Relaxed structures from a DFT study of N on Te's site beside a vacancy of Te across the layer in free-standing monolayer 2H-MoTe2

They can include metastable forms and reference structures, such as a clean host or a free molecule. Learned potentials proposed many of the starting structures, and made any amorphous part.

A slab (Mo36NTe70, charge -1, net moment 2 μB), relaxed in HSE06:
107
Lattice="21.0747 0 0 -10.5374 18.2512 0 0 0 20" pbc="T T F"
Te 3.428 2.041 8.209
Te 7.002 2.028 8.205
Te 10.537 2.028 8.213
Te 14.072 2.028 8.205
Te 17.645 2.041 8.209
Te -1.726 4.991 8.209
Te 1.725 4.991 8.209
Te 5.249 5.059 8.216
Te 8.775 5.066 8.203
Te 12.299 5.066 8.203
Te 15.825 5.059 8.216
Te -3.501 8.092 8.205
Te 0 8.089 8.212
Te 3.501 8.093 8.205
Te 7.018 8.109 8.203
Te 10.537 8.112 8.21
Te 14.056 8.109 8.203
Te -1.756 11.147 8.207
Te 1.755 11.147 8.207
Te -5.269 11.154 8.213
Te 5.268 11.154 8.213
Te 8.78 11.161 8.203
Te 12.294 11.161 8.203
Te -7.036 14.215 8.205
Te -3.518 14.2 8.207
Te 0 14.196 8.211
Te 3.518 14.2 8.207
Te 7.036 14.215 8.205
Te 10.537 14.218 8.216
Te -5.288 17.249 8.211
Te -1.763 17.24 8.207
Te 1.762 17.24 8.207
Te 5.288 17.249 8.212
Te -8.834 17.303 8.209
Te 8.834 17.304 8.209
Mo 3.488 0.014 9.993
Mo 7.018 0.004 9.993
Mo 14.057 0.004 9.993
Mo 17.586 0.015 9.993
Mo 0 0.127 10.018
Mo -1.647 2.978 10.018
Mo 1.646 2.979 10.018
Mo 5.239 3.027 9.989
Mo 8.766 3.041 9.991
Mo 12.308 3.041 9.991
Mo 15.835 3.027 9.99
Mo -3.485 6.066 9.99
Mo 0 6.056 9.993
Mo 3.485 6.066 9.99
Mo 7.022 6.083 9.989
Mo 10.537 6.075 9.989
Mo 14.052 6.083 9.989
Mo -5.261 9.114 9.991
Mo -1.756 9.118 9.993
Mo 1.756 9.118 9.993
Mo 5.26 9.114 9.991
Mo 8.773 9.13 9.989
Mo 12.301 9.13 9.989
Mo -7.031 12.181 9.991
Mo -3.508 12.17 9.992
Mo 0 12.162 9.993
Mo 3.508 12.17 9.992
Mo 7.031 12.181 9.991
Mo 10.537 12.17 9.989
Mo -8.783 15.242 9.989
Mo -5.276 15.214 9.993
Mo -1.761 15.212 9.993
Mo 1.761 15.213 9.993
Mo 5.275 15.214 9.993
Mo 8.783 15.242 9.99
Mo 0 18.246 9.992
N 0 2.028 10.421
Te 3.445 2.031 11.797
Te 7.001 2.029 11.779
Te 10.537 2.029 11.769
Te 14.073 2.029 11.779
Te 17.629 2.031 11.797
Te -1.726 5.01 11.797
Te 1.725 5.011 11.797
Te 5.252 5.06 11.764
Te 8.776 5.067 11.776
Te 12.298 5.067 11.776
Te 15.822 5.061 11.764
Te -3.502 8.091 11.779
Te 0 8.088 11.776
Te 3.502 8.091 11.779
Te 7.019 8.109 11.777
Te 10.537 8.112 11.768
Te 14.055 8.109 11.776
Te -1.756 11.147 11.778
Te 1.756 11.147 11.778
Te -5.27 11.153 11.769
Te 5.269 11.153 11.77
Te 8.781 11.16 11.777
Te 12.293 11.16 11.776
Te -7.038 14.215 11.779
Te -3.518 14.199 11.778
Te 0 14.196 11.774
Te 3.518 14.199 11.778
Te 7.038 14.216 11.779
Te 10.537 14.215 11.764
Te -5.289 17.249 11.776
Te -1.762 17.241 11.778
Te 1.762 17.241 11.778
Te 5.289 17.249 11.776
Te -8.817 17.294 11.797
Te 8.817 17.294 11.797

A slab (Mo36NTe70, charge +1), relaxed in rev-vdW-DF2:
107
Lattice="21.2289 0 0 -10.6145 18.3848 0 0 0 20" pbc="T T F"
Te 7.062 2.047 8.186
Te 10.615 2.047 8.201
Te 14.169 2.047 8.183
Te 3.467 2.06 8.189
Te 17.765 2.06 8.187
Te -1.746 5.037 8.187
Te 1.749 5.036 8.189
Te 5.31 5.108 8.191
Te 8.847 5.106 8.187
Te 12.383 5.106 8.186
Te 15.921 5.108 8.19
Te 0.001 8.133 8.199
Te -3.534 8.157 8.183
Te 3.535 8.157 8.184
Te 7.076 8.173 8.187
Te 10.615 8.172 8.195
Te 14.154 8.173 8.186
Te -5.31 11.234 8.201
Te -1.769 11.224 8.199
Te 1.771 11.224 8.199
Te 5.312 11.234 8.201
Te 8.845 11.235 8.187
Te 12.386 11.236 8.187
Te -7.087 14.31 8.185
Te -3.548 14.305 8.2
Te 0.001 14.3 8.204
Te 3.55 14.305 8.199
Te 7.088 14.311 8.184
Te 10.615 14.298 8.192
Te -8.894 17.418 8.19
Te -5.34 17.383 8.201
Te -1.778 17.37 8.2
Te 1.779 17.37 8.199
Te 5.342 17.384 8.201
Te 8.898 17.418 8.189
Mo 3.484 0.034 10.006
Mo 7.057 0.016 10.004
Mo 10.615 0.002 10.006
Mo 14.173 0.017 10.003
Mo 17.749 0.034 10.004
Mo 0.001 0.151 9.979
Mo -1.636 2.989 9.978
Mo 1.639 2.988 9.979
Mo 5.279 3.057 9.991
Mo 8.829 3.069 10.003
Mo 12.403 3.069 10.002
Mo 15.952 3.055 9.989
Mo -3.515 6.109 9.989
Mo 0.001 6.064 10.003
Mo 3.519 6.109 9.989
Mo 7.082 6.131 9.998
Mo 10.615 6.122 10.001
Mo 14.147 6.132 9.997
Mo -1.772 9.167 10.002
Mo 1.773 9.167 10.003
Mo 5.303 9.176 10.002
Mo 8.84 9.196 10.002
Mo 12.39 9.196 10.001
Mo 15.927 9.175 10.002
Mo 0.001 12.246 10.008
Mo -3.539 12.256 10.006
Mo 3.541 12.256 10.006
Mo 7.09 12.271 10.002
Mo 10.615 12.25 9.999
Mo 14.14 12.27 10.003
Mo -8.851 15.35 9.991
Mo -5.331 15.331 10.004
Mo -1.778 15.327 10.008
Mo 1.78 15.327 10.008
Mo 5.332 15.33 10.003
Mo 8.853 15.351 9.99
N 0 2.043 10.417
Te 3.446 2.076 11.797
Te 7.052 2.054 11.816
Te 10.616 2.05 11.807
Te 14.18 2.054 11.815
Te 17.786 2.076 11.795
Te -1.749 5.012 11.794
Te 1.751 5.012 11.793
Te 5.303 5.105 11.795
Te 8.845 5.108 11.815
Te 12.387 5.108 11.815
Te 15.928 5.104 11.792
Te -3.533 8.144 11.815
Te 0.001 8.133 11.804
Te 3.535 8.145 11.816
Te 7.077 8.169 11.815
Te 10.615 8.171 11.807
Te 14.154 8.169 11.815
Te -5.312 11.232 11.807
Te -1.771 11.219 11.813
Te 1.773 11.219 11.812
Te 5.314 11.233 11.807
Te 8.847 11.237 11.816
Te 12.383 11.236 11.815
Te -7.097 14.316 11.817
Te -3.552 14.305 11.813
Te 0.001 14.3 11.812
Te 3.554 14.305 11.813
Te 7.098 14.317 11.816
Te 10.615 14.305 11.794
Te -8.919 17.428 11.795
Te -5.339 17.383 11.807
Te -1.78 17.374 11.814
Te 1.783 17.374 11.813
Te 5.342 17.383 11.803
Te 8.921 17.428 11.796

A slab (Mo36NTe70, net moment 1 μB), relaxed in rev-vdW-DF2:
107
Lattice="21.2289 0 0 -10.6145 18.3848 0 0 0 20" pbc="T T F"
Te 3.482 2.049 8.173
Te 7.064 2.043 8.184
Te 10.615 2.042 8.196
Te 14.165 2.043 8.184
Te 17.747 2.052 8.174
Te -1.752 5.009 8.191
Te 1.75 5.005 8.192
Te 5.299 5.098 8.195
Te 8.844 5.103 8.184
Te 12.385 5.103 8.184
Te 15.93 5.098 8.197
Te -3.531 8.146 8.183
Te 0 8.123 8.197
Te 3.531 8.145 8.182
Te 7.073 8.169 8.181
Te 10.615 8.172 8.188
Te 14.156 8.169 8.182
Te -5.309 11.234 8.193
Te -1.769 11.219 8.189
Te 1.769 11.219 8.189
Te 5.31 11.234 8.192
Te 8.844 11.241 8.178
Te 12.385 11.241 8.178
Te -7.087 14.321 8.177
Te -3.545 14.303 8.19
Te 0 14.296 8.195
Te 3.546 14.303 8.19
Te 7.088 14.322 8.177
Te 10.615 14.316 8.177
Te -8.893 17.447 8.188
Te -5.331 17.381 8.195
Te -1.775 17.366 8.193
Te 1.777 17.367 8.193
Te 5.333 17.382 8.195
Te 8.898 17.449 8.191
Mo 3.507 0.036 10.001
Mo 7.066 0.008 10
Mo 14.164 0.009 10
Mo 17.724 0.038 10.001
Mo 0.004 0.22 9.964
Mo -1.702 2.984 10.013
Mo 1.694 2.973 10.007
Mo 5.285 3.046 9.991
Mo 15.943 3.046 9.993
Mo 8.833 3.064 9.998
Mo 12.396 3.064 9.999
Mo -3.511 6.104 9.994
Mo -0.001 6.057 9.995
Mo 3.511 6.102 9.992
Mo 7.079 6.129 9.994
Mo 10.614 6.123 9.995
Mo 14.149 6.129 9.995
Mo -5.301 9.178 9.995
Mo -1.772 9.168 9.996
Mo 1.772 9.168 9.995
Mo 5.301 9.177 9.993
Mo 8.84 9.199 9.991
Mo 12.389 9.199 9.992
Mo 0 12.244 9.997
Mo -7.087 12.276 9.991
Mo -3.537 12.255 9.996
Mo 3.537 12.255 9.995
Mo 7.088 12.276 9.991
Mo 10.615 12.264 9.985
Mo -5.323 15.331 9.995
Mo -1.775 15.322 10
Mo 1.776 15.323 10
Mo 5.324 15.331 9.995
Mo -8.855 15.362 9.978
Mo 8.857 15.362 9.978
Mo 0 18.382 10.001
N -0.005 2.104 10.417
Te 7.06 2.046 11.811
Te 10.614 2.044 11.803
Te 14.168 2.046 11.812
Te 3.477 2.063 11.822
Te 17.749 2.062 11.827
Te -1.743 5.028 11.82
Te 1.742 5.023 11.815
Te 5.298 5.1 11.791
Te 8.843 5.107 11.807
Te 12.385 5.107 11.808
Te 15.93 5.1 11.792
Te -3.532 8.145 11.808
Te 0 8.122 11.794
Te 3.532 8.143 11.807
Te 7.075 8.171 11.804
Te 10.614 8.175 11.796
Te 14.154 8.171 11.805
Te -5.313 11.236 11.795
Te -1.77 11.218 11.803
Te 1.771 11.217 11.803
Te 5.314 11.235 11.794
Te 8.848 11.245 11.8
Te 12.381 11.245 11.8
Te -7.1 14.327 11.802
Te -3.55 14.301 11.804
Te 0.001 14.294 11.803
Te 3.551 14.301 11.803
Te 7.101 14.327 11.802
Te 10.615 14.32 11.782
Te -8.922 17.449 11.772
Te -5.331 17.377 11.803
Te -1.776 17.366 11.808
Te 1.777 17.366 11.808
Te 5.333 17.378 11.802
Te 8.923 17.451 11.772

A slab (Mo36NTe70, charge -1, net moment 2 μB), relaxed in rev-vdW-DF2:
107
Lattice="21.2289 0 0 -10.6145 18.3848 0 0 0 20" pbc="T T F"
Te 7.052 2.042 8.184
Te 10.615 2.042 8.197
Te 14.177 2.042 8.183
Te 3.448 2.057 8.183
Te 17.78 2.056 8.181
Te -1.736 5.023 8.181
Te 1.737 5.023 8.183
Te 5.287 5.095 8.198
Te 8.839 5.102 8.186
Te 12.39 5.102 8.186
Te 15.943 5.095 8.198
Te 0 8.138 8.198
Te -3.526 8.151 8.184
Te 3.526 8.151 8.184
Te 7.069 8.168 8.186
Te 10.615 8.171 8.194
Te 14.16 8.168 8.185
Te -5.307 11.236 8.197
Te -1.768 11.227 8.19
Te 1.768 11.227 8.19
Te 5.307 11.236 8.197
Te 8.844 11.243 8.186
Te 12.385 11.243 8.186
Te -7.088 14.32 8.184
Te -3.545 14.305 8.19
Te 0 14.299 8.196
Te 3.545 14.305 8.19
Te 7.088 14.32 8.183
Te 10.614 14.323 8.198
Te -8.902 17.434 8.183
Te -5.336 17.38 8.199
Te -1.777 17.367 8.19
Te 1.777 17.367 8.19
Te 5.336 17.38 8.199
Te 8.902 17.434 8.182
Mo 3.496 0.025 9.997
Mo 7.067 0.007 9.998
Mo 14.161 0.007 9.998
Mo 17.734 0.025 9.996
Mo -0.001 0.123 10.008
Mo -1.662 3.003 10.007
Mo 1.662 3.003 10.009
Mo 5.273 3.044 9.992
Mo 15.956 3.042 9.991
Mo 8.828 3.062 9.996
Mo 12.402 3.062 9.996
Mo -3.502 6.109 9.991
Mo 0 6.079 9.996
Mo 3.504 6.11 9.991
Mo 7.073 6.126 9.994
Mo 10.614 6.119 9.995
Mo 14.156 6.126 9.994
Mo -5.296 9.178 9.996
Mo -1.77 9.181 9.998
Mo 1.77 9.181 9.998
Mo 5.296 9.179 9.996
Mo 8.838 9.197 9.995
Mo 12.392 9.197 9.995
Mo 0 12.249 9.999
Mo -7.083 12.273 9.996
Mo -3.533 12.26 9.998
Mo 3.533 12.26 9.998
Mo 7.083 12.273 9.996
Mo 10.614 12.26 9.994
Mo -5.319 15.326 9.998
Mo -1.775 15.325 9.999
Mo 1.776 15.324 9.999
Mo 5.318 15.325 9.998
Mo -8.844 15.361 9.992
Mo 8.843 15.36 9.991
Mo 0 18.378 9.998
N -0.001 2.043 10.386
Te 7.049 2.045 11.807
Te 10.615 2.044 11.796
Te 14.18 2.045 11.807
Te 3.458 2.053 11.819
Te 17.772 2.052 11.818
Te -1.737 5.033 11.818
Te 1.738 5.034 11.818
Te 5.287 5.095 11.788
Te 8.839 5.103 11.804
Te 12.39 5.103 11.804
Te 15.943 5.095 11.787
Te -3.526 8.146 11.807
Te 0 8.135 11.796
Te 3.527 8.147 11.808
Te 7.07 8.167 11.804
Te 10.615 8.171 11.795
Te 14.159 8.167 11.804
Te -5.308 11.234 11.796
Te -1.769 11.225 11.806
Te 1.769 11.225 11.806
Te 5.308 11.235 11.796
Te 8.846 11.243 11.804
Te 12.384 11.243 11.804
Te -7.092 14.322 11.808
Te -3.547 14.304 11.806
Te 0 14.299 11.802
Te 3.547 14.304 11.806
Te 7.092 14.322 11.808
Te 10.614 14.323 11.788
Te -8.894 17.428 11.819
Te -5.339 17.382 11.797
Te -1.778 17.368 11.806
Te 1.778 17.368 11.806
Te 5.339 17.382 11.796
Te 8.893 17.427 11.819

A slab (Mo36NTe70, charge -2, net moment 3 μB), relaxed in rev-vdW-DF2:
107
Lattice="21.2289 0 0 -10.6145 18.3848 0 0 0 20" pbc="T T F"
Te 7.05 2.044 8.188
Te 10.616 2.041 8.201
Te 14.178 2.038 8.184
Te 3.447 2.06 8.184
Te 17.778 2.052 8.174
Te -1.733 5.026 8.175
Te 1.744 5.038 8.184
Te 5.288 5.1 8.205
Te 8.842 5.102 8.189
Te 12.394 5.1 8.188
Te 15.951 5.09 8.209
Te 0.002 8.139 8.204
Te -3.522 8.15 8.184
Te 3.527 8.162 8.178
Te 7.07 8.169 8.188
Te 10.617 8.169 8.196
Te 14.164 8.165 8.188
Te -5.305 11.235 8.201
Te -1.768 11.228 8.189
Te 1.766 11.231 8.189
Te 5.304 11.237 8.198
Te 8.844 11.241 8.188
Te 12.386 11.24 8.189
Te -7.091 14.321 8.188
Te -3.546 14.306 8.19
Te -0.003 14.301 8.196
Te 3.54 14.305 8.189
Te 7.079 14.313 8.178
Te 10.611 14.32 8.206
Te -8.906 17.432 8.183
Te -5.343 17.384 8.206
Te -1.779 17.367 8.19
Te 1.776 17.366 8.189
Te 5.336 17.378 8.205
Te 8.892 17.419 8.183
Mo 3.486 0.03 9.998
Mo 7.068 0.006 9.997
Mo 14.158 0.004 9.997
Mo 17.733 0.031 9.997
Mo -0.014 0.11 10.008
Mo -1.686 3.014 10.001
Mo 1.665 3.02 10.008
Mo 5.277 3.048 9.997
Mo 15.958 3.029 9.994
Mo 8.829 3.061 9.996
Mo 12.408 3.06 9.996
Mo -3.489 6.113 9.994
Mo -0.006 6.078 9.996
Mo 3.511 6.135 9.993
Mo 7.076 6.128 9.994
Mo 10.619 6.117 9.995
Mo 14.159 6.124 9.995
Mo -5.291 9.173 9.996
Mo -1.77 9.185 9.997
Mo 1.776 9.187 9.996
Mo 5.294 9.181 9.995
Mo 8.84 9.196 9.994
Mo 12.395 9.194 9.995
Mo -7.082 12.272 9.996
Mo -3.529 12.262 9.997
Mo -0.002 12.252 9.996
Mo 3.528 12.263 9.996
Mo 7.08 12.274 9.995
Mo 10.614 12.256 9.995
Mo -5.316 15.324 9.997
Mo -1.778 15.326 9.998
Mo 1.773 15.325 9.997
Mo 5.315 15.317 9.996
Mo 8.825 15.341 9.993
Mo -8.846 15.355 9.997
Mo 0 18.374 9.997
N -0.001 2.041 10.275
Te 7.05 2.045 11.806
Te 10.617 2.042 11.792
Te 14.181 2.04 11.808
Te 17.774 2.048 11.826
Te 3.454 2.06 11.818
Te -1.731 5.031 11.825
Te 1.745 5.044 11.813
Te 5.286 5.102 11.786
Te 8.841 5.103 11.802
Te 12.394 5.101 11.803
Te 15.95 5.09 11.781
Te -3.521 8.148 11.808
Te 0.002 8.137 11.789
Te 3.528 8.159 11.812
Te 7.07 8.169 11.801
Te 10.617 8.169 11.793
Te 14.163 8.165 11.802
Te -5.306 11.233 11.791
Te -1.768 11.228 11.804
Te 1.766 11.229 11.803
Te 5.305 11.237 11.792
Te 8.844 11.241 11.801
Te 12.385 11.24 11.802
Te -7.091 14.32 11.806
Te -3.547 14.305 11.804
Te -0.003 14.301 11.798
Te 3.542 14.305 11.803
Te 7.081 14.314 11.812
Te 10.608 14.32 11.785
Te -8.902 17.427 11.819
Te -5.345 17.385 11.79
Te -1.779 17.368 11.804
Te 1.776 17.366 11.805
Te 5.338 17.379 11.789
Te 8.888 17.416 11.814
